Relaxed surfaces of Al5LiSb5I (Pmn21)

Miller indices refer to the conventional cell with roughly a = 4.4 Å, b = 26.4 Å, c = 6.2 Å. A slab's termination, or an adsorbate's site, needn't be the most stable one. Unless it was free, the lattice is the bulk crystal's, which may come from another functional.

A (123) slab (60 Al, 12 I, 12 Li and 60 Sb atoms), relaxed in r2SCAN+rVV10 with the first 55 atoms held:
144
Lattice="14.4493 0 0 -6.5805 26.6759 0 0 0 25.1923" pbc="T T F"
Al 4.656 23.682 10.527
Li 7.855 12.455 10.63
Sb 8.608 1.379 10.674
Al -2.569 25.838 10.829
Sb 5.269 16.939 10.882
Sb 1.384 3.528 10.979
Li 0.631 14.75 10.954
Al 11.236 1.313 11.133
Sb 8.607 5.689 11.279
Al 7.856 17.219 11.303
Sb -1.897 19.194 11.326
Al 4.012 3.468 11.438
Sb 1.394 7.821 11.604
Sb 5.317 21.332 11.604
Al 11.236 5.613 11.739
Sb 8.559 10.111 11.8
Al 0.733 19.084 11.783
I 1.24 12.213 11.895
Sb -1.906 23.492 11.913
Al 4.023 7.799 12.073
Al 11.146 9.725 12.128
Al 7.946 21.277 12.067
I 8.464 14.632 12.236
Sb 5.318 25.641 12.215
Al 0.722 23.422 12.372
Sb 4.674 1.119 12.518
Li 3.921 12.194 12.475
Sb 1.334 16.679 12.727
Al 7.946 25.578 12.674
Sb 11.899 3.268 12.823
Li -3.304 14.489 12.799
Al 7.302 1.053 12.977
Sb 4.672 5.429 13.123
Al 3.922 16.959 13.148
Sb 8.618 18.933 13.171
Al 0.078 3.208 13.283
Sb 11.908 7.56 13.448
Sb 1.382 21.072 13.448
Al 7.302 5.353 13.584
Sb 4.625 9.85 13.645
Al -3.201 18.824 13.628
I -2.695 11.953 13.74
Sb 8.609 23.231 13.758
Al 0.089 7.539 13.918
Al 4.011 21.017 13.912
Al 7.212 9.465 13.972
I 4.53 14.372 14.081
Sb 1.384 25.381 14.059
Al -3.212 23.162 14.216
Li -0.013 11.934 14.319
Sb 0.74 0.858 14.363
Al 4.011 25.318 14.518
Li 7.211 14.229 14.643
Sb -2.6 16.418 14.571
Sb 7.965 3.008 14.668
Sb -1.495 18.557 7.123
Sb 9.162 4.728 7.294
Sb 5.704 19.779 7.315
Sb 1.953 6.757 7.495
Sb 9.164 7.629 7.658
Li 8.249 15.163 7.726
Sb -1.376 21.425 7.711
Sb 1.935 9.652 7.783
I 8.841 12.639 8.02
Sb 5.568 23.862 8.015
Al 4.183 26.22 8.148
I 1.534 15.401 8.228
Al 0.721 17.937 8.301
Al 3.73 1.477 8.41
Al 11.426 3.949 8.367
Sb -1.316 25.965 8.369
Al 7.942 19.673 8.469
Al 4.231 6.117 8.625
Sb 12.567 1.575 8.692
Al 1.461 26.201 8.839
Al 11.442 8.071 8.851
Li -3.117 12.722 8.938
Al 0.937 21.685 8.931
Sb 5.23 3.693 9.025
Sb 9.132 17.36 8.974
Al 7.942 23.94 9.131
Al 1.063 1.591 9.165
Li 4.052 15.049 9.38
Al -2.731 17.68 9.367
Al 7.96 3.779 9.543
Sb 12.744 5.903 9.491
Sb 2.271 19.529 9.59
Sb -5.23 21.658 9.697
Sb 5.514 8.054 9.799
Al 3.645 9.92 9.835
Sb -2.063 10.339 9.844
Al 4.986 19.375 9.791
Al 0.937 5.907 9.852
I 5.019 12.526 9.881
Al 0.537 9.76 10.05
Sb 1.98 23.819 10.051
Al 8.172 8.023 10.169
I -2.097 15.025 10.181
Al -2.533 21.539 10.175
Sb -5.227 25.894 10.358
Al 3.39 0.835 14.899
Sb 0.857 5.135 14.915
Sb 4.716 18.634 14.998
Al 0.04 16.643 15.076
Al 10.648 2.887 15.191
Sb 8.179 7.328 15.217
Sb -2.384 20.823 15.199
Al 3.491 4.983 15.526
Sb 0.735 9.643 15.5
Al 7.344 18.429 15.537
I 7.907 11.677 15.576
Sb 4.796 22.999 15.597
Al 3.27 9.092 15.893
Li 2.877 12.967 15.855
Al 5.764 7.478 16.028
I 0.485 14.103 16.049
Al 0.239 20.724 15.963
Sb -2.808 25.097 16.023
Al 10.858 7.229 16.065
Al 7.486 22.892 16.146
Li 10.704 11.519 16.317
Al 7.126 26.468 16.306
Sb 11.028 0.479 16.417
Al 10.133 15.695 16.393
Al 0.084 25.086 16.458
Al 6.447 2.022 16.587
Al -1.08 5.784 16.586
Al -4.509 20.653 16.612
Sb 7.636 16.054 16.733
Al 2.791 19.345 16.656
Sb 3.891 2.653 16.816
Al -1.066 8.369 16.986
Al 2.82 21.932 17.005
Sb 11.057 4.732 17.067
Sb 0.479 18.279 17.116
Li 6.391 13.276 17.344
Sb 7.597 20.431 17.429
Sb 3.764 6.952 17.451
I 4.148 11.357 17.548
Sb -5.592 24.822 17.531
Sb 11.115 9.246 17.725
Sb 0.477 22.744 17.711
Sb 7.944 0.299 17.875
I -3.375 13.779 17.852

A (131) slab (40 Al, 8 I, 8 Li and 40 Sb atoms), relaxed in r2SCAN+rVV10 with the first 36 atoms held:
96
Lattice="7.562 0 0 -0.0444 28.4913 0 0 0 26.8113" pbc="T T F"
Al 1.206 11.533 11.154
Sb 5.055 18.974 11.343
Al 6.434 2.302 11.392
Sb 2.663 9.332 11.371
Al 3.906 21.363 11.437
Sb 0.094 28.445 11.404
Li 4.986 13.845 12.088
Sb 3.919 1.969 12.219
Al 2.655 4.32 12.209
Sb 6.331 11.49 12.157
Sb 1.388 21.071 12.277
Al 0.103 23.419 12.251
I 2.369 13.48 12.825
Sb 0.139 3.981 13.034
Al 6.434 6.329 13.02
Li 1.205 15.994 12.957
Sb 5.147 23.076 13.071
Al 3.885 25.427 13.064
I 6.15 15.745 13.74
Sb 3.916 6.005 13.849
Al 2.676 8.372 13.864
Al 4.987 18.306 13.892
Sb 1.37 25.097 13.892
Al 0.103 27.446 13.878
Al 6.262 10.199 14.454
Sb 2.55 17.639 14.643
Al 3.928 0.968 14.692
Sb 0.157 7.998 14.671
Al 1.401 20.029 14.737
Sb 5.15 27.11 14.704
Li 2.48 12.511 15.389
Sb 1.413 0.635 15.519
Al 0.149 2.986 15.509
Sb 3.825 10.156 15.457
Sb 6.444 19.737 15.577
Al 5.159 22.085 15.551
Sb 6.467 27.54 6.979
Sb 1.253 8.768 7.088
I 3.721 18.592 7.053
Al 5.18 1.034 7.831
Sb 5.043 9.734 7.759
Sb 2.533 0.965 7.86
Sb 7.457 20.145 7.923
Al 2.726 10.761 7.996
Al 7.353 10.765 8.024
Al 2.439 20.57 8.028
Al 1.578 3.228 8.677
Al 6.591 22.479 8.655
Sb 6.476 3.215 8.81
Sb 1.28 12.799 8.789
Sb 3.949 22.504 8.91
Li 7.364 15.101 9.124
Al 5.245 5.449 9.444
I 4.801 14.742 9.435
Al 2.642 24.716 9.476
Al 6.404 27.025 9.491
Al 1.387 7.843 9.56
Li 3.893 17.244 9.563
Sb 2.632 5.416 9.695
Sb 0.053 24.582 9.785
I 1.183 17.114 10.389
Al 2.611 0.379 10.489
Al 5.172 9.728 10.462
Sb 6.514 7.387 10.597
Al 7.496 19.594 10.608
Sb 3.988 26.579 10.639
I 7.39 12.206 16.067
Sb 5.165 2.702 16.32
Al 4.008 5.153 16.379
Sb 2.617 21.793 16.375
Al 1.473 24.232 16.418
Li 6.138 14.835 16.465
Sb 1.355 4.894 16.972
Sb 6.406 23.947 17.017
I 3.536 14.273 17.177
Al 7.535 7.325 17.317
Al 2.399 16.946 17.263
Al 5.005 26.297 17.321
Al 3.725 8.704 17.786
Al 6.397 18.516 17.998
Al 1.334 28.005 17.978
Li 7.026 10.524 18.207
Li 2.578 11.326 18.183
Sb 0.087 16.256 18.212
Sb 5.176 6.542 18.273
Sb 2.612 25.687 18.291
Al 4.912 1.101 18.432
Al 2.109 3.026 18.523
Al 2.363 20.131 18.476
Al 7.21 22.144 18.681
Sb 1.375 8.781 18.957
Sb 3.966 18.19 19.071
Sb 6.476 27.678 19.096
I 4.794 10.608 19.564
Sb 2.709 1.028 19.921
Sb 0.163 20.057 19.962

A (103) slab (60 Al, 12 I, 12 Li and 60 Sb atoms), relaxed in r2SCAN+rVV10 with the first 60 atoms held:
144
Lattice="14.4493 0 0 0 26.4144 0 0 0 25.2577" pbc="T T F"
I 7.82 11.986 10.666
I 0.596 14.428 10.666
Sb 0.69 9.891 10.866
Sb 7.915 16.524 10.866
Sb 0.74 1.087 10.97
Sb 7.965 3.258 10.972
Sb 0.738 5.44 10.967
Sb 7.974 7.596 10.991
Sb 0.749 18.819 10.991
Sb 7.963 20.975 10.967
Sb 0.74 23.156 10.972
Sb 7.964 25.327 10.97
Al 3.277 9.554 11.244
Li 10.502 12.048 11.243
Li 3.277 14.366 11.243
Al 10.502 16.86 11.244
Al 3.367 1.086 11.433
Al 10.593 3.263 11.435
Al 3.367 5.429 11.433
Al 10.592 20.985 11.433
Al 3.368 23.152 11.435
Al 10.592 25.329 11.433
Al 10.604 7.64 11.459
Al 3.379 18.774 11.459
I 3.886 11.986 12.529
I 11.111 14.428 12.529
Sb 11.205 9.891 12.729
Sb 3.98 16.524 12.729
Sb 11.254 1.087 12.833
Sb 4.031 3.258 12.834
Sb 11.253 5.44 12.83
Sb 4.028 20.975 12.83
Sb 11.255 23.156 12.834
Sb 4.03 25.327 12.833
Sb 4.04 7.596 12.854
Sb 11.264 18.819 12.854
Al 13.792 9.554 13.107
Li 6.567 12.048 13.106
Li 13.792 14.366 13.106
Al 6.568 16.86 13.107
Al 13.882 1.086 13.296
Al 6.658 3.263 13.298
Al 13.882 5.429 13.296
Al 6.669 7.64 13.322
Al 13.894 18.774 13.322
Al 6.657 20.985 13.296
Al 13.883 23.152 13.298
Al 6.657 25.329 13.296
I 14.401 11.986 14.392
I 7.176 14.428 14.392
Sb 7.271 9.891 14.592
Sb 0.046 16.524 14.592
Sb 7.32 1.087 14.696
Sb 0.096 3.258 14.697
Sb 7.319 5.44 14.693
Sb 0.105 7.596 14.717
Sb 7.33 18.819 14.717
Sb 0.094 20.975 14.693
Sb 7.321 23.156 14.697
Sb 0.095 25.327 14.696
Sb 8.136 9.569 6.757
Sb 0.911 16.846 6.757
Sb 8.482 1.801 7.074
Sb 1.287 3.949 7.059
Sb 8.525 4.746 7.051
Sb 1.291 6.87 7.084
Sb 8.516 19.545 7.084
Sb 1.301 21.668 7.051
Sb 8.512 22.465 7.059
Sb 1.257 24.613 7.074
Li 3.848 12.122 7.835
Li 11.073 14.293 7.835
Al 10.221 9.134 8.016
Al 2.996 17.28 8.016
Al 10.738 1.188 8.223
Al 3.558 3.372 8.203
Al 10.793 5.232 8.234
Al 3.58 7.419 8.212
Al 10.805 18.996 8.212
Al 3.568 21.182 8.234
Al 10.783 23.042 8.203
Al 3.513 25.226 8.223
I 11.644 11.806 8.601
I 4.42 14.609 8.601
Sb 4.546 9.764 8.91
Sb 11.771 16.65 8.91
Sb 4.635 1.085 9.012
Sb 11.859 25.329 9.012
Sb 11.931 7.48 9.078
Sb 4.707 18.934 9.078
Sb 12.105 3.195 9.169
Sb 4.891 5.389 9.166
Al 7.201 9.385 9.173
Al 14.426 17.029 9.173
Sb 12.116 21.025 9.166
Sb 4.88 23.22 9.169
Al 7.381 1.141 9.486
Al 0.31 3.304 9.513
Al 7.546 5.387 9.51
Al 0.244 7.585 9.507
Al 7.469 18.83 9.507
Al 0.322 21.028 9.51
Al 7.534 23.111 9.513
Al 0.157 25.274 9.486
Li 14.07 12.098 9.779
Li 6.845 14.316 9.779
Al 9.891 9.568 15.058
Al 2.666 16.847 15.058
Al 9.993 1.102 15.246
Li 2.71 11.957 15.183
Li 9.935 14.458 15.183
Al 2.769 25.312 15.246
Al 2.728 3.278 15.309
Al 9.943 5.416 15.315
Al 2.799 7.663 15.296
Al 10.023 18.751 15.296
Al 2.718 20.998 15.315
Al 9.953 23.136 15.309
Al 12.593 6.717 16.241
Al 5.369 19.698 16.241
Al 5.374 1.966 16.251
Al 12.611 4.135 16.266
Al 5.39 4.554 16.277
Al 12.615 21.86 16.277
Al 5.386 22.279 16.266
Al 12.599 24.449 16.251
I 10.45 11.931 16.353
I 3.226 14.484 16.353
Al 5.526 10.167 16.504
Al 12.751 16.247 16.504
Sb 3.04 1.042 16.796
Sb 10.285 3.213 16.838
Sb 3.061 5.489 16.81
Sb 10.269 7.657 16.839
Sb 3.065 9.78 16.841
Li 13.069 12.324 16.796
Li 5.844 14.09 16.796
Sb 10.289 16.635 16.841
Sb 3.045 18.758 16.839
Sb 10.285 20.925 16.81
Sb 3.06 23.201 16.838
Sb 10.264 25.373 16.796
I 6.559 11.924 18.179
I 13.783 14.491 18.179

A (112) slab (50 Al, 10 I, 10 Li and 50 Sb atoms), relaxed in r2SCAN+rVV10 with the first 44 atoms held:
120
Lattice="10.6786 0 0 3.5491 26.5344 0 0 0 26.4535" pbc="T T F"
Al 10.767 5.75 11.108
Sb 8.097 5.76 11.108
Al 10.646 9.873 11.33
Sb 4.532 21.345 11.329
Al 7.202 21.355 11.331
Sb 8.032 10.2 11.44
I 7.904 14.734 11.692
Sb 4.534 25.677 11.746
Al 7.202 25.679 11.744
Li 10.645 14.663 11.786
Sb 0.986 3.469 12.16
Al 3.654 3.473 12.159
Al 10.783 19.033 12.398
Sb 8.112 19.077 12.401
Al 3.669 7.829 12.595
Sb 11.677 7.785 12.589
I 11.469 12.183 12.715
Li 3.531 12.236 12.82
Sb 8.1 23.397 12.795
Al 10.768 23.392 12.793
Sb 4.55 1.188 13.207
Al 7.218 1.187 13.205
Sb 11.597 16.683 13.325
Al 3.532 17.026 13.278
Sb 4.548 5.521 13.617
Al 7.218 5.51 13.617
Al 7.096 9.633 13.839
Al 3.653 21.116 13.84
Sb 11.662 21.106 13.839
Sb 4.483 9.96 13.949
I 4.355 14.495 14.201
Li 7.096 14.423 14.295
Al 3.653 25.44 14.253
Sb 11.664 25.438 14.255
Sb 8.116 3.229 14.669
Al 10.784 3.234 14.668
Sb 4.563 18.837 14.91
Al 7.234 18.793 14.908
Sb 8.128 7.546 15.098
Al 10.799 7.589 15.105
I 7.92 11.944 15.224
Li 10.661 11.996 15.329
Sb 4.551 23.157 15.305
Al 7.219 23.153 15.303
Sb 8.019 4.602 7.121
Sb 4.353 20.396 7.194
Sb 7.963 7.523 7.326
I 7.63 12.004 7.558
Sb 4.334 23.283 7.609
Al 10.39 3.773 7.861
Sb 7.696 17.099 7.886
Sb 0.628 1.325 8.002
Li 9.997 12.922 7.984
Al 10.36 8.072 8.131
Al 6.664 19.572 8.257
Al 6.736 23.814 8.46
Al 11.024 26.037 8.49
Sb 1.092 5.917 8.559
Al 3.113 1.512 8.788
Sb 11.356 10.441 8.767
Sb 8.195 21.658 8.819
I 11.22 15.113 9.036
Al 9.787 17.89 9.056
Sb 8.148 25.927 9.209
Al 3.573 5.863 9.258
Li 3.205 14.952 9.298
Al 3.131 10.003 9.451
Sb 4.643 3.551 9.611
Al 7.385 3.698 9.608
Al 10.685 21.571 9.592
Al 4.356 19.312 9.691
Sb 11.843 19.246 9.889
Al 7.478 8.051 9.963
Sb 4.726 8.052 10.065
I 4.221 12.342 10.061
Li 7.285 12.579 10.152
Al 3.646 23.582 10.224
Sb 11.652 23.873 10.285
Al 6.742 17.955 10.354
Sb 8.032 1.33 10.639
Al 10.698 1.406 10.674
Sb 4.394 16.838 10.773
Sb 1.058 0.954 15.723
Al 3.761 1.121 15.741
Sb 8.181 16.485 15.811
Al 10.857 16.869 15.799
Sb 1.182 5.298 16.02
Sb 8.282 20.88 16.249
Al 3.972 5.27 16.296
Sb 11.833 9.73 16.29
Al 3.833 9.346 16.479
Al 11.049 20.835 16.481
Sb 8.298 25.262 16.585
I 11.56 14.29 16.784
Al 11.056 25.156 16.888
Li 3.699 14.3 17.021
Al 7.162 2.925 17.189
Sb 4.498 2.958 17.467
Al 3.633 18.453 17.452
Al 9.857 5.059 17.628
Al 7.241 7.316 17.687
Sb 11.622 18.511 17.695
I 4.475 11.632 17.816
Al 3.541 22.849 17.806
Al 10.423 0.184 17.911
Sb 4.567 7.287 17.916
Al 6.689 15.977 17.889
Al 6.306 20.627 17.871
Li 7.27 11.541 18.032
Al 10.072 9.324 18.103
Sb 11.581 22.862 18.107
Al 6.306 25.198 18.172
Li 9.962 16.102 18.41
Sb 7.97 0.722 18.5
Sb 4.404 16.322 18.829
Sb 7.79 4.924 18.979
I 8.08 14.119 19.249
Sb 4.198 20.575 19.179
Sb 8.035 9.204 19.462
Sb 4.26 24.885 19.588

A (113) slab (60 Al, 12 I, 12 Li and 60 Sb atoms), relaxed in r2SCAN+rVV10 with the first 55 atoms held:
144
Lattice="14.4493 0 0 3.9344 26.48 0 0 0 25.2784" pbc="T T F"
Al 14.436 16.82 10.534
Sb 11.897 20.944 10.547
Sb 4.675 23.12 10.705
Al 7.314 18.715 10.883
Sb 11.899 25.286 10.857
Sb 0.74 0.975 11.01
Al 14.526 20.922 11.013
Sb 7.965 3.14 11.164
Al 7.303 23.083 11.168
Sb 15.187 5.316 11.313
Al 14.526 25.254 11.319
Al 3.367 0.941 11.472
Sb 7.974 7.466 11.488
Sb 15.139 9.764 11.525
I 7.82 11.868 11.473
Al 10.593 3.112 11.627
I 15.045 14.304 11.645
Al 3.367 5.273 11.777
Al 3.277 9.402 11.878
Al 10.604 7.477 11.958
Sb 7.915 16.38 11.991
Li 10.502 11.889 12.053
Li 3.277 14.201 12.216
Sb 15.199 18.661 12.278
Al 10.502 16.689 12.392
Sb 7.963 20.813 12.405
Sb 15.19 22.989 12.564
Al 3.379 18.584 12.741
Sb 7.964 25.155 12.715
Sb 11.254 0.844 12.868
Al 10.592 20.791 12.872
Sb 4.031 3.009 13.022
Al 17.817 22.952 13.026
Sb 11.253 5.185 13.171
Al 10.592 25.123 13.177
Al 13.882 0.81 13.33
Sb 4.04 7.335 13.346
I 3.886 11.737 13.331
Sb 11.205 9.633 13.383
Al 6.658 2.981 13.485
I 11.111 14.173 13.503
Al 13.882 5.142 13.635
Al 13.792 9.271 13.737
Al 6.669 7.346 13.816
Sb 3.98 16.249 13.85
Li 6.567 11.758 13.911
Li 13.792 14.07 14.074
Sb 11.264 18.53 14.136
Al 6.568 16.558 14.25
Sb 4.028 20.682 14.264
Sb 11.255 22.858 14.422
Al 13.894 18.452 14.599
Sb 4.03 25.023 14.573
Sb 7.32 0.713 14.726
Al 6.657 20.66 14.73
Sb 5.11 25.696 6.946
Sb 8.51 1.97 7.201
Sb 1.316 4.079 7.337
Sb 8.535 4.933 7.392
Sb 8.232 9.393 7.469
I 15.469 12.15 7.484
Sb 1.331 7.016 7.566
I 8.295 14.2 7.674
Sb 15.371 16.725 8.048
Al 13.95 19.095 8.129
Al 7.344 25.446 8.133
Li 3.452 12.094 8.321
Al 7.156 20.993 8.289
Al 10.731 1.244 8.355
Sb 8.553 18.755 8.416
Al 14.081 23.237 8.404
Al 3.578 3.419 8.451
Sb 15.755 21.122 8.543
Al 10.805 5.365 8.597
Li 10.707 14.428 8.571
Al 10.408 9.452 8.704
Al 3.599 7.562 8.756
Sb 8.681 23.218 8.756
Al 11.306 18.901 8.929
Sb 15.731 25.353 8.895
Al 4.457 21.114 8.985
Sb 4.695 1.096 9.113
Al 3.226 17.027 9.165
Al 11.484 23.211 9.233
Al 4.079 25.397 9.328
Sb 12.099 3.226 9.373
Al 7.398 1.14 9.538
Sb 4.881 5.409 9.524
I 11.622 11.789 9.479
Sb 11.967 7.53 9.596
Sb 4.577 9.862 9.597
I 4.364 14.618 9.6
Al 14.757 3.281 9.714
Al 7.53 5.39 9.863
Al 7.227 9.458 9.871
Li 14.491 11.941 9.894
Al 14.702 7.57 10.007
Li 7.334 14.388 10.085
Sb 11.824 16.529 10.108
Sb 4.641 18.839 10.395
Sb 14.592 2.848 14.85
Sb 7.365 5.019 15.01
Al 13.948 22.813 14.985
Al 6.663 24.981 15.079
Sb 14.638 7.243 15.207
Sb 7.242 9.535 15.225
I 14.414 11.516 15.278
Al 10.16 0.588 15.352
Al 2.777 2.897 15.428
I 7.234 14.132 15.538
Al 9.992 4.992 15.621
Al 9.794 9.123 15.615
Sb 14.8 16.174 15.693
Al 2.849 7.202 15.88
Al 5.145 0.632 16.04
Li 2.765 11.607 15.959
Sb 7.107 18.403 16.128
Li 10.052 13.962 16.161
Al 2.984 16.561 16.265
Sb 14.416 20.488 16.287
Al 12.664 3.578 16.485
Li 12.553 9.271 16.519
Al 9.795 22.005 16.499
Sb 7.065 22.675 16.453
Al 12.674 6.143 16.599
Al 10.087 18.397 16.593
Al 17.023 24.148 16.577
Al 5.459 5.822 16.651
Al 17.43 20.478 16.71
Sb 14.455 24.773 16.745
Al 5.46 8.408 16.822
Sb 2.839 0.542 16.927
Sb 10.318 2.668 17.015
I 10.579 11.292 17.135
Sb 3.131 4.828 17.192
Al 12.719 16.361 17.178
Sb 10.378 7.133 17.298
Sb 3.167 9.321 17.446
I 3.383 14.115 17.449
Li 5.7 15.605 17.385
Sb 4.465 18.32 17.729
Sb 11.463 20.438 17.816
Sb 10.396 16.136 18.01
Sb 4.176 22.557 17.987
